Relaxed crystal structures

Sm2Mo3O12 (C2/c), relaxed in HSE06:
{"group": "C2/c", "cell": {"a": 7.419, "b": 11.709, "c": 11.738, "beta": 108.12}, "sites": [["Sm", "8f", 0.3314, 0.3764, 0.4123], ["Mo", "4e", 0, 0.1237, 0.25], ["Mo", "8f", 0.1662, 0.369, 0.0751], ["O", "8f", 0.1625, 0.0364, 0.2143], ["O", "8f", 0.1256, 0.2019, 0.3827], ["O", "8f", 0.268, 0.3033, 0.2138], ["O", "8f", 0.3456, 0.4555, 0.0415], ["O", "8f", 0.0619, 0.2713, 0.9606], ["O", "8f", 0.0227, 0.4437, 0.4021]]}

Y2Mo3O12 (C2/c), relaxed in HSE06:
{"group": "C2/c", "cell": {"a": 7.553, "b": 11.384, "c": 11.307, "beta": 109.43}, "sites": [["Y", "8f", 0.3339, 0.3782, 0.4094], ["Mo", "4e", 0, 0.1302, 0.25], ["Mo", "8f", 0.146, 0.3918, 0.0534], ["O", "8f", 0.1651, 0.0425, 0.2178], ["O", "8f", 0.1292, 0.2081, 0.3899], ["O", "8f", 0.2298, 0.3233, 0.2006], ["O", "8f", 0.3635, 0.4511, 0.0401], ["O", "8f", 0.0521, 0.2839, 0.9445], ["O", "8f", 0.0601, 0.4616, 0.422]]}

Pm2Mo3O12 (C2/c), relaxed in HSE06:
{"group": "C2/c", "cell": {"a": 7.454, "b": 11.771, "c": 11.796, "beta": 108.14}, "sites": [["Pm", "8f", 0.3312, 0.3765, 0.412], ["Mo", "4e", 0, 0.1238, 0.25], ["Mo", "8f", 0.1662, 0.3691, 0.075], ["O", "8f", 0.1615, 0.0371, 0.2142], ["O", "8f", 0.1251, 0.2019, 0.3818], ["O", "8f", 0.2686, 0.3037, 0.213], ["O", "8f", 0.3445, 0.4552, 0.0413], ["O", "8f", 0.0622, 0.2717, 0.9615], ["O", "8f", 0.0213, 0.4437, 0.402]]}

Ca2Mo3O8 (R3m), relaxed in HSE06:
{"group": "R3m", "cell": {"a": 5.773, "c": 16.576}, "sites": [["Ca", "3a", 0, 0, 0.18], ["Ca", "3a", 0, 0, 0.4893], ["Mo", "9b", 0.8524, 0.1476, -0.006], ["O", "3a", 0, 0, 0.9081], ["O", "3a", 0, 0, 0.7189], ["O", "9b", 0.1565, 0.8435, 0.0695], ["O", "9b", 0.5107, 0.4893, 0.929]]}

Ca2Mo3O8 (R-3m), relaxed in HSE06:
{"group": "R-3m", "cell": {"a": 5.768, "c": 33.281}, "sites": [["Ca", "6c", 0, 0, 0.1728], ["Ca", "6c", 0, 0, 0.3276], ["Mo", "18h", 0.148, 0.852, 0.0812], ["O", "6c", 0, 0, 0.0391], ["O", "6c", 0, 0, 0.4441], ["O", "18h", 0.8437, 0.1563, 0.1191], ["O", "18h", 0.4898, 0.5102, 0.049]]}
